Relaxed point defects in InNbO4 (P2/c)

Each is one defect in a periodic cell, named by the atoms that it adds and removes. Nearby atoms may have rearranged, and its site needn't be the most stable one. Unless it was free, the lattice is the bulk crystal's, which may come from another functional.

In in place of one O atom (In17Nb16O63, charge -1), loosely relaxed in r2SCAN+rVV10:
96
Lattice="9.6989 -5.775 0.0101 -9.6989 -5.775 -0.0101 0.1927 -5.775 -10.277" pbc="T T T"
O 1.556 -14.936 -10.068
O -3.313 -9.323 -9.996
O 1.565 -9.336 -10.038
O -3.275 -15.014 -9.938
O -3.581 -12.247 -9.779
O 1.341 -12.164 -9.822
O 6.128 -12.225 -9.842
O 1.363 -6.548 -9.836
Nb 2.643 -13.35 -9.133
Nb 2.62 -7.737 -9.103
Nb -2.253 -13.362 -8.967
In -4.72 -10.565 -9.043
In 5.037 -10.512 -9.031
Nb -2.374 -7.665 -9.04
In 0.206 -16.237 -8.939
In 0.183 -10.454 -8.928
O -1.234 -6.425 -8.282
O -1.004 -12.159 -8.189
O 3.857 -12.195 -8.199
O -5.991 -9.176 -8.215
O -6.081 -12.17 -8.095
O -1.233 -14.913 -7.999
O 3.759 -9.25 -7.992
O -1.187 -9.183 -7.887
O 1.47 -8.461 -7.68
O 1.596 -13.796 -7.423
O -3.4 -8.142 -7.352
O 6.335 -8.042 -7.366
O -3.559 -10.968 -7.306
O 1.341 -10.994 -7.193
O 6.173 -10.889 -7.249
In -0.145 -7.408 -6.682
In 1.641 -5.594 -6.738
Nb 2.577 -9.737 -6.457
In 0.137 -12.626 -6.421
Nb -2.431 -9.789 -6.367
Nb 7.397 -9.693 -6.421
Nb -6.72 -9.121 -6.398
In 4.943 -6.826 -6.415
In -4.661 -6.732 -6.421
O -5.752 -10.708 -5.737
O -1.001 -5.027 -5.67
O -1.113 -10.941 -5.63
O 3.837 -10.874 -5.603
O 3.478 -8.013 -5.544
O 8.459 -8.067 -5.421
O -1.342 -8.247 -5.31
O -5.908 -7.886 -5.088
O 1.39 -9.164 -4.913
O -3.449 -9.258 -4.786
O 6.285 -9.205 -4.823
O -8.151 -9.03 -4.785
O -3.534 -6.362 -4.653
O 6.089 -6.405 -4.654
O 1.219 -12.095 -4.644
O 1.396 -6.246 -4.531
In 0.027 -10.425 -3.883
Nb 2.461 -7.608 -3.851
Nb 7.341 -7.593 -3.864
In 0.121 -4.618 -3.926
In -4.836 -10.467 -3.824
In 4.946 -10.47 -3.816
Nb -2.374 -7.582 -3.786
Nb -7.317 -7.485 -3.705
O -1.106 -6.38 -3.072
O 3.769 -6.408 -3.092
O -1.143 -12.169 -3.046
O -5.994 -6.298 -2.968
O 3.551 -9.205 -2.899
O -1.279 -3.444 -2.889
O -6.163 -9.18 -2.828
O -1.302 -9.205 -2.828
O 1.346 -8.112 -2.299
O 6.27 -8.127 -2.272
O -3.473 -8.101 -2.242
O 1.176 -10.922 -2.128
O -3.616 -5.164 -2.078
O 1.174 -5.142 -2.12
O 6.052 -5.113 -2.073
O 1.373 -2.303 -2.145
In 4.899 -6.852 -1.367
Nb -2.395 -9.716 -1.252
Nb 2.431 -9.732 -1.327
In -4.843 -6.847 -1.298
In 0.007 -6.828 -1.299
Nb -2.36 -3.967 -1.302
Nb 2.456 -4.036 -1.316
In -0.049 -1.035 -1.26
O -1.147 -10.89 -0.464
O -6.066 -5.169 -0.484
O 3.681 -5.217 -0.492
O 3.528 -8.085 -0.413
O -1.147 -5.134 -0.445
O -1.375 -8.058 -0.31
O -1.373 -2.356 -0.301
O 3.592 -2.435 -0.308

In in place of one O atom (In17Nb16O63, charge -3), loosely relaxed in r2SCAN+rVV10:
96
Lattice="9.6989 -5.775 0.0101 -9.6989 -5.775 -0.0101 0.1927 -5.775 -10.277" pbc="T T T"
O 1.535 -14.931 -10.075
O -3.289 -15.006 -9.967
O -3.31 -9.278 -9.976
O 1.495 -9.282 -9.968
O 1.291 -12.141 -9.883
O -3.588 -12.226 -9.765
O 6.168 -12.202 -9.844
O 1.346 -6.5 -9.785
Nb 2.629 -13.338 -9.163
In 5.016 -10.482 -9.056
Nb 2.601 -7.737 -9.075
Nb -2.275 -13.374 -8.971
In -4.737 -10.482 -9.002
In 0.137 -10.525 -8.966
Nb -2.308 -7.631 -9.023
In 0.241 -16.218 -8.92
O 3.777 -12.068 -8.354
O -1.12 -6.388 -8.288
O -1.038 -12.191 -8.153
O -5.967 -9.027 -8.178
O -6.029 -12.141 -8.119
O -1.26 -14.966 -8.018
O -1.13 -9.181 -7.955
O 3.729 -9.224 -7.998
O 1.536 -13.677 -7.478
O 1.505 -8.274 -7.538
O -3.295 -8.103 -7.364
O 6.306 -8.064 -7.374
O -3.556 -10.918 -7.283
O 1.301 -10.917 -7.216
O 6.124 -10.923 -7.249
In 1.981 -5.545 -6.829
In -0.074 -7.109 -6.539
In -4.836 -6.853 -6.478
In 0.155 -12.6 -6.351
Nb -2.319 -9.762 -6.416
Nb 2.55 -9.718 -6.45
Nb 7.334 -9.727 -6.432
In 4.972 -6.782 -6.395
Nb -6.817 -8.882 -6.301
O -5.902 -10.778 -5.728
O -1.072 -5.092 -5.683
O -1.056 -10.941 -5.632
O 3.807 -10.874 -5.614
O 3.518 -8.005 -5.524
O -1.269 -8.199 -5.365
O 8.431 -8.088 -5.437
O 1.422 -9.191 -4.876
O -3.24 -9.379 -4.761
O -8.233 -9.163 -4.816
O 6.263 -9.236 -4.824
O -5.555 -8.415 -4.751
O -3.563 -6.423 -4.709
O 1.253 -12.106 -4.607
O 1.302 -6.351 -4.582
O 6.094 -6.416 -4.639
In 0.079 -10.472 -3.855
In -4.887 -10.378 -3.878
Nb 2.482 -7.611 -3.854
Nb 7.34 -7.603 -3.862
In 0.071 -4.682 -3.933
In 4.924 -10.53 -3.84
Nb -7.165 -7.638 -3.837
Nb -2.409 -7.623 -3.839
O -1.142 -6.415 -3.098
O 3.76 -6.397 -3.11
O -1.152 -12.183 -3.033
O -5.989 -6.302 -2.975
O 3.548 -9.227 -2.915
O -1.331 -3.486 -2.915
O -1.259 -9.211 -2.815
O -6.193 -9.215 -2.669
O -3.469 -8.098 -2.254
O 1.358 -8.124 -2.299
O 6.247 -8.107 -2.271
O 1.318 -2.387 -2.207
O 1.171 -10.91 -2.061
O -3.644 -5.153 -2.072
O 1.127 -5.2 -2.142
O 6.047 -5.084 -2.115
In 4.895 -6.792 -1.363
Nb -2.379 -9.734 -1.274
Nb 2.456 -9.721 -1.334
In -4.872 -6.853 -1.294
In -0.025 -6.873 -1.334
Nb 2.331 -4.034 -1.284
Nb -2.396 -3.945 -1.303
In 0.017 -1.066 -1.278
O -1.136 -10.89 -0.455
O 3.539 -8.08 -0.452
O -1.202 -5.155 -0.473
O 3.66 -5.174 -0.525
O -6.056 -5.141 -0.451
O -1.391 -8.069 -0.301
O 3.564 -2.417 -0.27
O -1.363 -2.345 -0.331

In in place of one O atom (In17Nb16O63, charge +2, atomic moments summing to 0.9 μB), loosely relaxed in r2SCAN+rVV10:
96
Lattice="9.6989 -5.775 0.0101 -9.6989 -5.775 -0.0101 0.1927 -5.775 -10.277" pbc="T T T"
O 1.571 -14.995 -9.967
O -3.289 -9.273 -9.962
O 1.559 -9.301 -10.005
O -3.283 -15.004 -9.942
O -3.535 -12.201 -9.771
O 1.339 -12.159 -9.829
O 6.157 -12.215 -9.833
O 1.393 -6.459 -9.737
Nb 2.655 -7.778 -9.161
Nb 2.624 -13.325 -9.107
Nb -2.233 -13.367 -9.022
In -4.713 -10.515 -9.015
In 5.016 -10.494 -9.05
In 0.115 -10.447 -8.976
Nb -2.328 -7.636 -9.034
In 0.258 -16.256 -8.865
O -1.085 -6.393 -8.295
O 3.846 -12.196 -8.184
O -1.023 -12.142 -8.203
O -5.925 -12.246 -8.141
O -6.042 -9.191 -8.078
O -1.13 -14.935 -8.004
O 3.657 -9.254 -8.044
O -1.16 -9.142 -7.868
O 1.515 -13.804 -7.428
O 6.395 -8.09 -7.411
O 1.524 -8.042 -7.426
O -3.592 -10.929 -7.251
O 6.204 -10.848 -7.305
O -3.333 -8.074 -7.347
O 1.291 -10.864 -7.227
In 2.081 -5.896 -6.826
In -0.286 -7.192 -6.517
In -4.607 -6.661 -6.452
In 0.088 -12.572 -6.44
Nb -2.402 -9.768 -6.373
Nb 2.546 -9.697 -6.428
Nb 7.432 -9.683 -6.443
In 5.061 -6.885 -6.41
Nb -6.898 -9.097 -6.326
O -5.938 -10.749 -5.732
O -1.03 -5.177 -5.74
O -1.136 -10.961 -5.599
O 3.844 -10.808 -5.626
O 3.504 -7.967 -5.523
O 8.481 -8.103 -5.426
O -5.957 -7.839 -5.284
O -1.303 -8.305 -5.235
O 6.309 -9.206 -4.861
O -8.23 -9.138 -4.863
O -3.502 -9.235 -4.823
O 1.438 -9.239 -4.839
O 1.229 -6.443 -4.776
O 1.24 -12.169 -4.667
O -3.561 -6.374 -4.637
O 6.09 -6.418 -4.63
In 0.057 -4.733 -3.973
In 0.013 -10.446 -3.862
In -4.818 -10.513 -3.844
In 4.951 -10.436 -3.829
Nb -2.434 -7.622 -3.755
Nb 2.445 -7.632 -3.836
Nb 7.38 -7.603 -3.85
Nb -7.304 -7.496 -3.675
O -1.134 -6.414 -3.086
O 3.701 -6.404 -3.091
O -1.12 -12.184 -3.013
O -6.245 -9.227 -2.95
O -5.987 -6.335 -3.006
O 3.534 -9.203 -2.88
O -1.291 -3.477 -2.92
O -1.337 -9.241 -2.81
O 1.347 -8.114 -2.265
O 6.27 -8.12 -2.275
O -3.506 -8.135 -2.219
O 1.176 -5.16 -2.189
O 1.2 -10.932 -2.117
O -3.633 -5.135 -2.082
O 6.037 -5.138 -2.069
O 1.371 -2.276 -2.139
In 4.881 -6.863 -1.356
Nb 2.428 -4.037 -1.357
Nb 2.423 -9.736 -1.299
In -4.804 -6.8 -1.285
In -0.014 -6.828 -1.313
Nb -2.369 -3.943 -1.313
Nb -2.396 -9.765 -1.235
In -0.028 -0.998 -1.201
O -6.046 -5.15 -0.482
O 3.661 -5.189 -0.516
O -1.151 -5.132 -0.486
O -1.114 -10.865 -0.391
O 3.506 -8.087 -0.364
O 3.579 -2.412 -0.396
O -1.376 -8.074 -0.336
O -1.339 -2.357 -0.29

In in place of one O atom (In17Nb16O63, charge +4, atomic moments summing to 0.7 μB), loosely relaxed in r2SCAN+rVV10:
96
Lattice="9.6989 -5.775 0.0101 -9.6989 -5.775 -0.0101 0.1927 -5.775 -10.277" pbc="T T T"
O -3.296 -14.995 -9.957
O 1.545 -9.254 -9.992
O 1.575 -15.02 -9.948
O -3.288 -9.251 -9.934
O -3.52 -12.189 -9.78
O 1.339 -12.155 -9.811
O 6.146 -12.203 -9.814
O 1.388 -6.388 -9.707
Nb 2.635 -7.743 -9.186
Nb 2.618 -13.326 -9.094
In 0.146 -16.232 -9.016
Nb -2.219 -13.357 -9.045
In -4.704 -10.515 -8.991
In 5 -10.463 -9.033
In 0.109 -10.436 -8.963
Nb -2.342 -7.625 -9.043
O -1.041 -6.375 -8.312
O 3.838 -12.197 -8.18
O -1.021 -12.143 -8.202
O -5.892 -12.265 -8.138
O -6.069 -9.218 -8.066
O 3.59 -9.218 -8.061
O -1.098 -14.936 -8.004
O -1.154 -9.122 -7.863
O 1.506 -13.839 -7.418
O 6.424 -8.139 -7.449
O 1.461 -7.982 -7.394
O 6.212 -10.839 -7.317
O -3.306 -8.055 -7.342
O -3.57 -10.942 -7.246
O 1.291 -10.858 -7.216
In 2.312 -6.149 -6.592
In -0.332 -7.177 -6.545
In -4.592 -6.648 -6.463
In 0.08 -12.588 -6.442
Nb -2.386 -9.772 -6.369
Nb 2.536 -9.702 -6.417
Nb 7.453 -9.692 -6.446
In 5.172 -6.935 -6.403
Nb -6.91 -9.113 -6.302
O -0.982 -5.202 -5.79
O -5.89 -10.714 -5.719
O -1.123 -10.964 -5.602
O 3.858 -10.774 -5.636
O 3.463 -7.856 -5.574
O 8.483 -8.126 -5.425
O -5.985 -7.812 -5.34
O -1.27 -8.312 -5.228
O -8.227 -9.199 -4.875
O 6.301 -9.195 -4.891
O 1.484 -9.261 -4.805
O -3.495 -9.225 -4.831
O 1.167 -6.512 -4.802
O 1.245 -12.194 -4.668
O -3.547 -6.365 -4.651
O 6.107 -6.411 -4.614
In 0.035 -4.756 -3.97
In 0.007 -10.453 -3.86
In -4.802 -10.511 -3.84
In 4.97 -10.435 -3.833
Nb 2.419 -7.664 -3.759
Nb -2.423 -7.623 -3.769
Nb 7.385 -7.613 -3.835
Nb -7.293 -7.49 -3.672
O -1.137 -6.414 -3.074
O 3.673 -6.409 -3.098
O -1.103 -12.197 -3.035
O -6.248 -9.227 -2.953
O -5.984 -6.33 -3.015
O 3.516 -9.201 -2.905
O -1.3 -3.489 -2.916
O -1.351 -9.243 -2.823
O 6.26 -8.116 -2.268
O -3.512 -8.134 -2.235
O 1.328 -8.099 -2.239
O 1.184 -5.169 -2.194
O 1.366 -2.28 -2.151
O 1.198 -10.92 -2.102
O 6.008 -5.152 -2.072
O -3.639 -5.116 -2.079
Nb 2.417 -4.027 -1.367
Nb -2.438 -9.757 -1.267
Nb 2.433 -9.753 -1.276
In 4.871 -6.854 -1.342
In -4.783 -6.785 -1.292
In -0.036 -6.805 -1.285
Nb -2.373 -3.933 -1.303
In -0.03 -1.018 -1.217
O -1.169 -10.913 -0.471
O 3.652 -5.15 -0.508
O -6.028 -5.144 -0.476
O -1.16 -5.124 -0.47
O 3.475 -8.074 -0.375
O 3.541 -2.347 -0.405
O -1.351 -8.114 -0.327
O -1.345 -2.351 -0.289

In in place of one O atom (In17Nb16O63, charge -2, atomic moments summing to 0.9 μB), loosely relaxed in r2SCAN+rVV10:
96
Lattice="9.6989 -5.775 0.0101 -9.6989 -5.775 -0.0101 0.1927 -5.775 -10.277" pbc="T T T"
O 1.538 -14.941 -10.069
O -3.287 -15.007 -9.968
O -3.306 -9.283 -9.986
O 1.504 -9.292 -9.961
O 6.174 -12.206 -9.85
O 1.3 -12.134 -9.893
O -3.578 -12.231 -9.758
O 1.349 -6.497 -9.781
Nb 2.628 -13.328 -9.183
Nb 2.606 -7.737 -9.076
Nb -2.262 -13.385 -8.976
In -4.719 -10.502 -9.013
In 0.132 -10.518 -8.959
In 5.033 -10.49 -9.046
Nb -2.311 -7.637 -9.026
In 0.243 -16.225 -8.914
O 3.796 -12.096 -8.348
O -1.121 -6.393 -8.294
O -1.027 -12.194 -8.16
O -5.987 -9.077 -8.197
O -6.028 -12.151 -8.109
O -1.244 -14.968 -8.015
O 3.73 -9.237 -7.997
O -1.139 -9.184 -7.939
O 1.55 -13.69 -7.479
O 1.508 -8.279 -7.543
O -3.309 -8.115 -7.373
O 6.316 -8.075 -7.38
O -3.555 -10.928 -7.281
O 1.306 -10.926 -7.209
O 6.134 -10.929 -7.244
In 1.967 -5.569 -6.808
In -0.093 -7.135 -6.542
In -4.807 -6.837 -6.472
In 0.145 -12.608 -6.367
Nb -2.336 -9.765 -6.409
Nb 2.553 -9.719 -6.45
Nb 7.344 -9.726 -6.429
Nb -6.776 -8.893 -6.36
In 4.98 -6.799 -6.399
O -5.888 -10.742 -5.748
O -1.059 -5.092 -5.685
O -1.065 -10.944 -5.625
O 3.798 -10.887 -5.604
O 3.518 -8.008 -5.522
O -1.291 -8.208 -5.355
O 8.436 -8.088 -5.437
O 1.415 -9.185 -4.88
O -8.212 -9.11 -4.85
O -3.305 -9.344 -4.776
O 6.268 -9.23 -4.828
O -5.661 -8.312 -4.756
O -3.575 -6.413 -4.7
O 1.263 -12.133 -4.612
O 6.088 -6.408 -4.639
O 1.332 -6.321 -4.588
In 0.088 -4.657 -3.954
In 0.07 -10.462 -3.863
In -4.901 -10.375 -3.878
Nb 2.48 -7.61 -3.85
Nb 7.341 -7.593 -3.867
In 4.927 -10.519 -3.837
Nb -2.412 -7.612 -3.831
Nb -7.22 -7.609 -3.734
O -1.138 -6.403 -3.111
O 3.76 -6.393 -3.11
O -1.143 -12.178 -3.037
O -6.004 -6.31 -2.952
O 3.547 -9.229 -2.912
O -1.313 -3.473 -2.916
O -1.272 -9.207 -2.822
O -6.211 -9.234 -2.676
O -3.476 -8.098 -2.252
O 1.357 -8.119 -2.299
O 6.257 -8.112 -2.279
O 1.125 -5.174 -2.15
O 1.333 -2.358 -2.163
O 1.173 -10.915 -2.081
O -3.642 -5.156 -2.076
O 6.043 -5.084 -2.12
In 4.907 -6.805 -1.371
Nb -2.385 -9.734 -1.279
Nb 2.451 -9.728 -1.33
In -4.855 -6.855 -1.276
In -0.031 -6.861 -1.345
Nb 2.351 -4.066 -1.256
Nb -2.386 -3.95 -1.311
In -0.011 -1.043 -1.257
O 3.539 -8.083 -0.454
O -6.057 -5.151 -0.457
O -1.196 -5.155 -0.473
O 3.669 -5.199 -0.509
O -1.138 -10.879 -0.446
O -1.387 -8.068 -0.309
O -1.36 -2.354 -0.326
O 3.563 -2.428 -0.276

In in place of one Nb atom (In17Nb15O64, charge -2), loosely relaxed in r2SCAN+rVV10:
96
Lattice="9.6989 -5.775 0.0101 -9.6989 -5.775 -0.0101 0.1927 -5.775 -10.277" pbc="T T T"
O -3.321 -15.024 -9.964
O 1.479 -14.959 -10.043
O 1.39 -11.951 -9.969
O -3.283 -9.24 -9.952
O 1.505 -9.164 -9.961
O -3.521 -12.199 -9.771
O 6.201 -12.219 -9.786
O 1.346 -6.385 -9.78
In 0.2 -16.221 -8.988
Nb -2.264 -13.39 -8.998
In 2.594 -13.313 -8.988
In 0.174 -10.516 -9.016
In 5.016 -10.517 -8.964
In -4.712 -10.445 -9.003
Nb -2.248 -7.616 -8.993
Nb 2.594 -7.58 -8.99
O -5.858 -12.159 -8.21
O -1.014 -12.218 -8.197
O -0.99 -6.425 -8.221
O -1.228 -15.015 -8.038
O 3.799 -11.949 -8.009
O -1.191 -9.25 -8.027
O 3.682 -9.164 -8.019
O -5.991 -9.184 -7.946
O -3.307 -8.078 -7.377
O 1.513 -8.119 -7.417
O 6.349 -8.082 -7.374
O 1.447 -13.921 -7.288
O -3.531 -10.896 -7.238
O 1.261 -10.904 -7.209
O 6.198 -10.912 -7.192
O 1.317 -5.163 -7.227
Nb 2.611 -9.794 -6.485
In 0.137 -6.868 -6.452
In 0.136 -12.613 -6.406
Nb -7.183 -9.674 -6.448
Nb -2.29 -9.724 -6.425
Nb 7.396 -9.707 -6.41
In -4.772 -6.871 -6.44
In 4.954 -6.813 -6.427
O -1.048 -5.141 -5.653
O -5.917 -10.907 -5.639
O -1.05 -10.908 -5.605
O 3.799 -10.903 -5.532
O -1.247 -8.099 -5.451
O 3.601 -8.114 -5.492
O -6.068 -8.135 -5.362
O 8.444 -8.088 -5.428
O 1.477 -9.26 -4.902
O -8.225 -9.261 -4.788
O -3.385 -9.261 -4.826
O 6.31 -9.248 -4.806
O -3.595 -6.449 -4.666
O 1.243 -6.45 -4.681
O 6.102 -6.419 -4.653
O 1.261 -12.221 -4.614
In -4.83 -10.469 -3.869
Nb -2.352 -7.629 -3.857
Nb 2.503 -7.644 -3.905
In 0.055 -4.738 -3.884
In 0.128 -10.47 -3.844
In 4.942 -10.51 -3.817
Nb -7.207 -7.644 -3.809
Nb 7.347 -7.596 -3.846
O -1.105 -12.196 -3.052
O 3.735 -6.446 -3.091
O -1.107 -6.451 -3.047
O -5.946 -6.449 -3.034
O -1.319 -9.262 -2.889
O 3.523 -9.259 -2.924
O -1.316 -3.475 -2.899
O -6.179 -9.259 -2.81
O 1.365 -8.136 -2.352
O -3.457 -8.1 -2.264
O 6.25 -8.089 -2.266
O 1.199 -5.13 -2.17
O 1.394 -2.34 -2.212
O 1.213 -10.907 -2.072
O -3.655 -5.141 -2.059
O 6.045 -5.135 -2.097
Nb -2.414 -9.725 -1.289
Nb 2.48 -9.674 -1.264
In -4.841 -6.868 -1.263
In 0.07 -6.873 -1.271
In 4.857 -6.839 -1.298
Nb -2.399 -3.932 -1.293
In 0.042 -1.038 -1.276
Nb 2.385 -4.019 -1.218
O -1.173 -10.897 -0.475
O -6.021 -5.163 -0.486
O -1.2 -5.137 -0.512
O 3.733 -5.129 -0.492
O 3.549 -8.148 -0.412
O -1.397 -8.078 -0.338
O -1.353 -2.306 -0.33
O 3.481 -2.342 -0.287

In in place of one Nb atom (In17Nb15O64, charge -1, atomic moments summing to 0.8 μB), loosely relaxed in r2SCAN+rVV10:
96
Lattice="9.6989 -5.775 0.0101 -9.6989 -5.775 -0.0101 0.1927 -5.775 -10.277" pbc="T T T"
O 1.471 -14.97 -10.055
O -3.316 -15.008 -9.97
O -3.281 -9.238 -9.954
O 1.519 -9.178 -9.966
O 1.375 -12.001 -9.941
O -3.51 -12.192 -9.777
O 6.163 -12.218 -9.755
O 1.347 -6.389 -9.786
In 0.191 -16.228 -8.987
Nb -2.264 -13.388 -8.996
In 2.596 -13.4 -8.988
In -4.701 -10.451 -9.004
In 0.158 -10.481 -9.017
In 5.029 -10.482 -8.962
Nb -2.249 -7.61 -8.994
Nb 2.594 -7.573 -8.99
O -5.857 -12.162 -8.205
O -0.979 -12.217 -8.225
O -0.999 -6.418 -8.215
O -1.229 -15.013 -8.037
O 3.799 -11.987 -8.028
O -1.196 -9.233 -8.021
O 3.671 -9.174 -8.013
O -5.977 -9.191 -7.931
O -3.311 -8.087 -7.38
O 1.503 -8.112 -7.42
O 6.35 -8.08 -7.381
O 1.442 -13.941 -7.29
O -3.523 -10.905 -7.241
O 1.3 -10.92 -7.244
O 6.184 -10.912 -7.191
O 1.319 -5.167 -7.229
Nb 2.588 -9.753 -6.465
In 0.137 -12.617 -6.416
Nb -7.186 -9.693 -6.429
Nb -2.293 -9.724 -6.422
Nb 7.399 -9.71 -6.409
In -4.745 -6.888 -6.423
In 0.129 -6.86 -6.445
In 4.962 -6.815 -6.423
O -5.912 -10.911 -5.632
O -1.034 -10.907 -5.627
O 3.797 -10.911 -5.583
O -1.047 -5.135 -5.642
O 3.598 -8.106 -5.484
O -6.078 -8.128 -5.373
O -1.249 -8.098 -5.449
O 8.441 -8.086 -5.434
O 1.461 -9.247 -4.893
O -8.223 -9.265 -4.777
O -3.389 -9.256 -4.828
O 6.305 -9.24 -4.812
O -3.592 -6.44 -4.661
O 1.243 -6.436 -4.671
O 1.264 -12.211 -4.63
O 6.106 -6.412 -4.649
In -4.815 -10.474 -3.864
Nb -2.352 -7.628 -3.858
Nb 2.502 -7.627 -3.893
In 0.057 -4.734 -3.865
In 0.113 -10.476 -3.849
In 4.941 -10.507 -3.838
Nb -7.205 -7.626 -3.821
Nb 7.347 -7.598 -3.848
O -1.109 -12.188 -3.056
O -1.11 -6.441 -3.054
O 3.732 -6.436 -3.076
O -5.945 -6.435 -3.043
O -1.316 -9.257 -2.887
O 3.521 -9.264 -2.934
O -1.309 -3.466 -2.892
O -6.162 -9.246 -2.819
O -3.454 -8.099 -2.266
O 1.375 -8.128 -2.339
O 6.253 -8.087 -2.262
O 1.398 -2.331 -2.22
O 1.209 -10.911 -2.081
O -3.655 -5.135 -2.069
O 1.2 -5.138 -2.118
O 6.028 -5.132 -2.074
Nb -2.41 -9.725 -1.292
Nb 2.484 -9.693 -1.283
In -4.832 -6.86 -1.269
In 0.04 -6.887 -1.291
In 4.856 -6.843 -1.289
Nb -2.403 -3.934 -1.294
In 0.032 -1.041 -1.281
Nb 2.411 -3.978 -1.238
O -1.181 -10.906 -0.472
O -6.021 -5.168 -0.484
O -1.187 -5.136 -0.514
O 3.692 -5.146 -0.457
O 3.553 -8.165 -0.41
O -1.392 -8.088 -0.334
O -1.355 -2.305 -0.323
O 3.494 -2.336 -0.283
